Relaxed structures from a DFT study of P on Ge's site next to interstitial H in Ge (Fd-3m)

They can include metastable forms and reference structures, such as a clean host or a free molecule. Learned potentials proposed many of the starting structures, and made any amorphous part.

A periodic cell (Ge255HP), relaxed in HSE06:
257
Lattice="-11.372 11.372 11.372 11.372 -11.372 11.372 11.372 11.372 -11.372" pbc="T T T"
Ge 8.529 8.531 -8.529
Ge 12.801 7.11 -7.105
Ge 9.95 9.954 -7.109
Ge 8.529 5.686 -5.684
Ge 11.369 8.525 -5.69
Ge 8.528 11.374 -5.69
Ge 5.686 14.216 -5.687
Ge 7.107 4.264 -4.264
Ge 4.264 7.108 -4.265
Ge 9.951 7.106 -4.261
Ge 7.109 9.943 -4.272
Ge 12.792 9.946 -4.269
Ge 4.266 12.793 -4.265
Ge 15.578 7.049 -4.194
Ge 5.687 11.361 -2.854
Ge 8.526 2.841 -2.841
Ge 14.206 2.839 -2.84
Ge 5.686 5.687 -2.844
Ge 11.367 5.677 -2.84
Ge 2.844 8.529 -2.843
Ge 8.528 8.525 -2.841
Ge 2.846 14.218 -2.844
Ge 7.105 1.42 -1.421
Ge 12.791 1.417 -1.415
Ge 18.477 1.422 -1.422
Ge 4.261 4.269 -1.425
Ge 9.945 4.262 -1.415
Ge 15.633 4.258 -1.415
Ge 1.42 7.111 -1.422
Ge 7.107 7.102 -1.415
Ge 12.787 7.104 -1.415
Ge 4.266 9.95 -1.422
Ge 9.951 9.948 -1.422
Ge 1.432 12.802 -1.413
Ge 7.109 12.778 -1.437
Ge 4.265 15.637 -1.422
Ge 1.422 18.481 -1.422
Ge 2.834 0.003 -0.004
Ge 8.525 -0.003 0.002
Ge 14.203 -0.005 0.013
Ge 19.898 0.002 -0.002
Ge 5.681 2.845 -0.005
Ge 11.368 2.84 0.005
Ge 17.053 2.838 0.002
Ge 2.841 5.688 -0.001
Ge 8.524 5.675 0.013
Ge 14.213 5.685 0.002
Ge 5.686 8.528 0.001
Ge 11.367 8.525 0.002
Ge 2.846 11.371 0.003
Ge 8.53 11.37 -0.002
Ge 0.006 14.221 0.006
Ge 5.685 14.191 -0.024
Ge 2.848 17.063 0.003
Ge 12.776 -1.426 1.437
Ge 18.479 -1.421 1.421
Ge 4.261 1.428 1.415
Ge 9.945 1.417 1.427
Ge 15.633 1.418 1.426
Ge 7.103 4.248 1.437
Ge 1.419 4.266 1.42
Ge 12.791 4.263 1.423
Ge -1.422 7.111 1.42
Ge 4.263 7.108 1.421
Ge 9.946 7.105 1.426
Ge 15.635 7.106 1.424
Ge 1.417 9.951 1.418
Ge 7.108 9.95 1.421
Ge -1.414 12.802 1.433
Ge 4.266 12.793 1.422
Ge 1.426 15.642 1.427
Ge 7.108 15.6 1.385
Ge -1.422 18.481 1.422
Ge 1.384 21.324 1.385
Ge 8.547 -2.834 2.836
Ge 14.214 -2.843 2.844
Ge -0.005 0.003 2.835
Ge 5.695 0.018 2.835
Ge 17.058 -0.001 2.844
Ge 2.841 2.845 2.842
Ge 14.213 2.842 2.845
Ge -0.001 5.688 2.841
Ge 5.685 5.685 2.844
Ge 11.371 5.684 2.845
Ge -2.843 8.529 2.844
Ge 2.839 8.529 2.84
Ge 8.528 8.529 2.844
Ge 0.003 11.371 2.847
Ge 5.687 11.372 2.843
Ge -2.844 14.218 2.847
Ge 2.848 14.218 2.848
Ge 8.531 14.211 2.835
Ge 5.712 17.023 2.809
Ge 0.003 17.063 2.848
Ge 2.808 19.928 2.808
Ge 11.351 0.001 2.867
Ge 8.529 2.822 2.867
Ge 4.205 -1.351 4.206
H 4.34 -4.188 4.341
Ge 9.926 -1.422 4.304
Ge 15.636 -1.422 4.265
Ge 1.415 1.428 4.262
Ge 7.107 1.398 4.304
Ge 12.792 1.421 4.268
Ge 18.479 1.428 4.259
Ge -1.426 4.269 4.262
Ge 4.262 4.267 4.263
Ge 9.95 4.264 4.268
Ge 15.635 4.264 4.265
Ge -4.266 7.108 4.265
Ge 1.421 7.107 4.264
Ge 7.106 7.108 4.265
Ge 12.793 7.107 4.265
Ge -1.422 9.949 4.266
Ge 4.26 9.952 4.261
Ge 9.956 9.951 4.259
Ge -4.266 12.793 4.266
Ge 1.422 12.793 4.266
Ge 7.11 12.794 4.263
Ge -1.422 15.637 4.266
Ge 4.267 15.645 4.268
Ge -4.263 18.476 4.261
Ge 5.263 -3.266 5.264
Ge 8.547 -5.693 5.696
Ge 14.214 -5.685 5.686
Ge 11.378 -2.842 5.687
Ge 17.058 -2.848 5.681
Ge 2.835 0.018 5.696
Ge 14.216 0 5.687
Ge -0.005 2.845 5.682
Ge 5.686 2.85 5.687
Ge 11.367 2.839 5.687
Ge -2.844 5.687 5.686
Ge 2.843 5.685 5.686
Ge 8.529 5.688 5.687
Ge 14.212 5.683 5.686
Ge 0 8.528 5.687
Ge 5.68 8.53 5.681
Ge 11.372 8.53 5.685
Ge -2.854 11.361 5.687
Ge 2.842 11.372 5.688
Ge 8.531 11.372 5.682
Ge -5.688 14.216 5.687
Ge -0.025 14.191 5.686
Ge 5.681 14.212 5.682
Ge 2.808 17.023 5.713
Ge 8.497 -0.031 5.787
Ge 12.776 -7.092 7.103
Ge 9.926 -4.225 7.107
P 7.082 -1.446 7.082
Ge 12.796 -1.418 7.111
Ge -1.421 1.42 7.105
Ge 4.304 1.397 7.108
Ge 9.956 1.427 7.131
Ge 1.437 4.248 7.103
Ge -4.264 4.264 7.107
Ge 7.11 4.267 7.111
Ge 12.789 4.261 7.108
Ge -1.416 7.102 7.108
Ge 4.264 7.108 7.107
Ge 9.95 7.109 7.107
Ge 15.632 7.104 7.109
Ge -4.273 9.943 7.109
Ge 1.421 9.95 7.108
Ge 7.099 9.952 7.1
Ge -1.438 12.778 7.11
Ge 4.262 12.794 7.111
Ge 1.385 15.6 7.109
Ge 7.103 15.635 7.103
Ge 8.525 -8.527 8.526
Ge 14.203 -8.516 8.524
Ge 5.695 -5.693 8.547
Ge 11.351 -5.662 8.53
Ge 2.835 -2.834 8.547
Ge 8.497 -2.742 8.498
Ge 0.002 -0.003 8.526
Ge 5.786 -0.031 8.498
Ge 11.387 0.01 8.539
Ge -2.842 2.841 8.527
Ge 2.867 2.822 8.53
Ge 8.539 2.859 8.539
Ge -5.685 5.686 8.53
Ge 0.012 5.675 8.524
Ge 5.686 5.687 8.53
Ge 11.375 5.69 8.528
Ge -8.53 8.531 8.53
Ge -2.841 8.525 8.529
Ge 2.844 8.529 8.528
Ge 8.517 8.53 8.518
Ge -5.691 11.374 8.529
Ge -0.003 11.37 8.531
Ge 5.681 11.372 8.532
Ge 12.791 -9.944 9.946
Ge 9.945 -7.102 9.946
Ge 7.107 -4.225 9.926
Ge 4.304 -1.422 9.926
Ge 1.427 1.417 9.946
Ge -1.415 4.262 9.946
Ge 1.425 7.105 9.947
Ge 9.934 9.953 9.935
Ge 9.955 -1.397 9.956
Ge 7.131 1.427 9.956
Ge 4.267 4.264 9.95
Ge 9.958 4.276 9.959
Ge -4.262 7.105 9.951
Ge 7.106 7.109 9.95
Ge -1.423 9.948 9.952
Ge -7.11 9.954 9.951
Ge 4.258 9.951 9.957
Ge 11.347 8.529 11.348
Ge 11.368 -8.524 11.369
Ge 8.529 -5.662 11.351
Ge 5.686 -2.842 11.379
Ge 11.367 -2.842 11.368
Ge 2.867 0.001 11.351
Ge 8.539 0.01 11.388
Ge 0.004 2.84 11.369
Ge 5.686 2.839 11.368
Ge -2.841 5.678 11.368
Ge 2.844 5.684 11.371
Ge 8.528 5.69 11.375
Ge -5.691 8.525 11.369
Ge 0.001 8.525 11.367
Ge 5.684 8.53 11.373
Ge 9.945 -9.944 12.791
Ge 7.103 -7.092 12.777
Ge 1.437 -1.425 12.777
Ge 7.11 -1.418 12.796
Ge -1.415 1.417 12.791
Ge 4.267 1.421 12.792
Ge 1.422 4.263 12.792
Ge 7.107 4.261 12.79
Ge -7.105 7.111 12.802
Ge -1.416 7.104 12.787
Ge 4.264 7.107 12.793
Ge -4.269 9.946 12.792
Ge 8.524 -8.516 14.204
Ge 5.685 -5.685 14.214
Ge 2.843 -2.843 14.214
Ge 0.012 -0.005 14.204
Ge 5.686 0 14.217
Ge 2.844 2.842 14.213
Ge 0.001 5.685 14.214
Ge 5.686 5.683 14.212
Ge 4.264 -1.422 15.637
Ge 1.425 1.418 15.634
Ge -1.416 4.258 15.634
Ge 4.264 4.264 15.636
Ge -4.195 7.049 15.578
Ge 1.423 7.106 15.635
Ge 5.68 -2.848 17.059
Ge 2.844 -0.001 17.058
Ge 0.001 2.838 17.054
Ge 1.421 -1.421 18.479
Ge -1.423 1.422 18.477
Ge 4.258 1.428 18.48
Ge -0.003 0.002 19.899

A periodic cell (Ge255HP), relaxed in r2SCAN:
257
Lattice="-11.3521 11.3521 11.3521 11.3521 -11.3521 11.3521 11.3521 11.3521 -11.3521" pbc="T T T"
Ge 8.515 8.517 -8.513
Ge 12.778 7.098 -7.092
Ge 9.934 9.937 -7.096
Ge 8.515 5.676 -5.673
Ge 11.349 8.511 -5.679
Ge 8.514 11.355 -5.679
Ge 5.677 14.192 -5.676
Ge 7.095 4.258 -4.255
Ge 4.258 7.096 -4.257
Ge 9.934 7.094 -4.253
Ge 7.097 9.926 -4.264
Ge 12.771 9.93 -4.26
Ge 4.259 12.772 -4.257
Ge 4.254 18.444 -4.254
Ge 15.551 7.038 -4.185
Ge 8.512 2.837 -2.835
Ge 14.182 2.834 -2.834
Ge 5.677 5.678 -2.838
Ge 11.347 5.669 -2.834
Ge 2.84 8.515 -2.837
Ge 8.514 8.511 -2.835
Ge 5.677 11.342 -2.848
Ge 2.842 14.194 -2.838
Ge 7.093 1.419 -1.417
Ge 12.769 1.415 -1.411
Ge 18.445 1.421 -1.419
Ge 4.254 4.263 -1.422
Ge 9.928 4.256 -1.411
Ge 15.606 4.251 -1.411
Ge 1.419 7.099 -1.418
Ge 7.095 7.09 -1.412
Ge 12.764 7.093 -1.411
Ge 4.259 9.933 -1.418
Ge 9.934 9.932 -1.419
Ge 1.431 12.78 -1.41
Ge 7.097 12.756 -1.434
Ge 4.259 15.61 -1.419
Ge 1.42 18.45 -1.419
Ge 2.83 0.004 -0.004
Ge 8.511 -0.003 0.004
Ge 14.18 -0.004 0.014
Ge 19.864 0.003 -0.001
Ge 5.672 2.841 -0.004
Ge 11.349 2.836 0.006
Ge 17.024 2.834 0.003
Ge 2.837 5.679 0.001
Ge 8.51 5.666 0.014
Ge 14.189 5.676 0.003
Ge 5.677 8.514 0.002
Ge 11.347 8.511 0.003
Ge 2.842 11.352 0.004
Ge 8.516 11.351 -0.001
Ge 0.006 14.197 0.007
Ge 5.676 14.167 -0.023
Ge 2.843 17.034 0.003
Ge 12.755 -1.422 1.435
Ge 18.447 -1.417 1.42
Ge 4.254 1.426 1.413
Ge 9.929 1.416 1.425
Ge 15.607 1.416 1.425
Ge 7.091 4.242 1.436
Ge 1.417 4.26 1.418
Ge 12.769 4.256 1.422
Ge -1.419 7.099 1.42
Ge 4.257 7.096 1.42
Ge 9.93 7.093 1.425
Ge 1.416 9.934 1.417
Ge 7.096 9.934 1.42
Ge -1.411 12.78 1.431
Ge 4.259 12.771 1.421
Ge 1.424 15.615 1.425
Ge 7.098 15.573 1.383
Ge -1.419 18.45 1.421
Ge 1.382 21.289 1.383
Ge 8.533 -2.828 2.832
Ge 14.19 -2.838 2.84
Ge -0.005 0.004 2.831
Ge 5.685 0.02 2.832
Ge 17.029 0 2.84
Ge 2.837 2.841 2.838
Ge 14.189 2.838 2.841
Ge 0 5.679 2.838
Ge 5.676 5.676 2.84
Ge 11.352 5.675 2.841
Ge -2.837 8.515 2.841
Ge 2.835 8.515 2.836
Ge 8.514 8.515 2.84
Ge 0.003 11.352 2.843
Ge 5.678 11.353 2.839
Ge -2.839 14.194 2.843
Ge 2.843 14.193 2.844
Ge 0.003 17.034 2.844
Ge 5.704 16.993 2.803
Ge 2.802 19.895 2.803
Ge 11.332 0.002 2.863
Ge 8.516 2.819 2.863
Ge 4.199 -1.347 4.2
Ge 12.773 -4.258 4.257
H 4.347 -4.167 4.348
Ge 9.911 -1.419 4.296
Ge 15.61 -1.419 4.259
Ge 1.412 1.426 4.255
Ge 7.095 1.397 4.296
Ge 12.771 1.42 4.261
Ge 18.448 1.426 4.252
Ge -1.423 4.263 4.255
Ge 4.256 4.26 4.257
Ge 9.933 4.257 4.261
Ge 15.609 4.258 4.258
Ge -4.258 7.096 4.259
Ge 1.419 7.096 4.258
Ge 7.094 7.096 4.259
Ge 12.771 7.096 4.258
Ge -1.419 9.933 4.26
Ge 4.254 9.936 4.254
Ge 9.939 9.934 4.253
Ge -4.258 12.772 4.26
Ge 1.42 12.771 4.26
Ge 7.098 12.772 4.256
Ge -1.419 15.61 4.26
Ge 4.26 15.617 4.261
Ge -4.255 18.444 4.254
Ge 5.265 -3.248 5.266
Ge 8.533 -5.682 5.686
Ge 14.19 -5.674 5.677
Ge 11.359 -2.836 5.678
Ge 17.029 -2.842 5.672
Ge 2.831 0.02 5.686
Ge 14.192 0.001 5.678
Ge -0.005 2.841 5.673
Ge 5.677 2.846 5.678
Ge 11.348 2.835 5.678
Ge -2.838 5.678 5.677
Ge 2.839 5.676 5.677
Ge 8.515 5.679 5.678
Ge 14.188 5.674 5.677
Ge 0.001 8.514 5.678
Ge 5.671 8.516 5.672
Ge 11.353 8.516 5.676
Ge -2.849 11.342 5.678
Ge 2.838 11.353 5.679
Ge 8.517 11.353 5.673
Ge -5.677 14.192 5.678
Ge -0.024 14.167 5.677
Ge 5.672 14.188 5.673
Ge 2.802 16.993 5.705
Ge 8.485 -0.028 5.773
Ge 12.755 -7.079 7.092
Ge 9.911 -4.218 7.096
P 7.069 -1.444 7.07
Ge 12.774 -1.415 7.099
Ge -1.418 1.419 7.094
Ge 4.295 1.397 7.096
Ge 9.939 1.426 7.119
Ge 1.435 4.242 7.092
Ge -4.256 4.258 7.096
Ge 7.098 4.261 7.099
Ge 12.768 4.255 7.097
Ge -1.413 7.09 7.096
Ge 4.258 7.096 7.095
Ge 9.933 7.098 7.095
Ge -4.264 9.926 7.098
Ge 1.419 9.934 7.097
Ge 7.088 9.936 7.088
Ge -1.435 12.756 7.098
Ge 4.255 12.772 7.099
Ge 1.382 15.573 7.099
Ge 7.091 15.61 7.092
Ge 8.511 -8.511 8.512
Ge 14.18 -8.5 8.51
Ge 5.685 -5.682 8.534
Ge 11.332 -5.652 8.517
Ge 2.831 -2.828 8.534
Ge 8.485 -2.741 8.486
Ge 0.003 -0.002 8.512
Ge 5.773 -0.028 8.486
Ge 11.368 0.011 8.525
Ge -2.836 2.837 8.513
Ge 2.862 2.819 8.517
Ge 8.524 2.854 8.525
Ge -5.674 5.676 8.516
Ge 0.013 5.666 8.51
Ge 5.677 5.679 8.516
Ge 11.355 5.681 8.514
Ge -8.514 8.517 8.516
Ge -2.835 8.511 8.515
Ge 2.84 8.515 8.514
Ge 8.503 8.516 8.504
Ge -5.68 11.355 8.515
Ge -0.002 11.351 8.517
Ge 5.672 11.353 8.517
Ge 12.769 -9.925 9.929
Ge 9.929 -7.089 9.93
Ge 7.095 -4.218 9.912
Ge 4.295 -1.419 9.912
Ge 9.939 -1.395 9.94
Ge 1.425 1.416 9.93
Ge 7.119 1.426 9.94
Ge -1.412 4.256 9.929
Ge 4.26 4.257 9.934
Ge 9.941 4.269 9.942
Ge -4.254 7.094 9.935
Ge 1.424 7.093 9.93
Ge 7.094 7.098 9.934
Ge -7.097 9.937 9.935
Ge -1.42 9.932 9.935
Ge 4.252 9.934 9.94
Ge 9.917 9.936 9.918
Ge 11.349 -8.509 11.35
Ge 8.516 -5.652 11.333
Ge 11.348 -2.837 11.349
Ge 2.862 0.002 11.333
Ge 0.005 2.836 11.35
Ge 5.677 2.835 11.349
Ge -2.835 5.669 11.348
Ge 0.003 8.511 11.348
Ge 11.328 8.515 11.329
Ge 5.677 -2.836 11.36
Ge 8.524 0.011 11.369
Ge 2.84 5.675 11.353
Ge 8.513 5.681 11.356
Ge -5.68 8.511 11.35
Ge 5.675 8.516 11.354
Ge 9.928 -9.925 12.77
Ge 7.091 -7.079 12.756
Ge 4.256 -4.258 12.774
Ge 1.435 -1.422 12.756
Ge 7.098 -1.415 12.775
Ge -1.412 1.415 12.77
Ge 4.26 1.42 12.772
Ge 1.421 4.256 12.77
Ge 7.096 4.255 12.769
Ge -7.092 7.098 12.779
Ge -1.412 7.093 12.765
Ge 4.257 7.096 12.772
Ge -4.261 9.93 12.772
Ge 8.51 -8.5 14.18
Ge 5.676 -5.674 14.19
Ge 2.839 -2.838 14.191
Ge 0.013 -0.004 14.18
Ge 5.677 0.001 14.193
Ge -2.835 2.834 14.183
Ge 2.84 2.838 14.19
Ge 0.002 5.676 14.19
Ge 5.677 5.674 14.188
Ge 4.258 -1.419 15.611
Ge 1.424 1.416 15.607
Ge -1.412 4.251 15.607
Ge 4.257 4.258 15.61
Ge -4.186 7.038 15.552
Ge 5.671 -2.842 17.03
Ge 2.84 0 17.029
Ge 0.003 2.834 17.025
Ge 1.419 -1.417 18.448
Ge -1.42 1.421 18.446
Ge 4.252 1.426 18.448
Ge -0.002 0.003 19.865
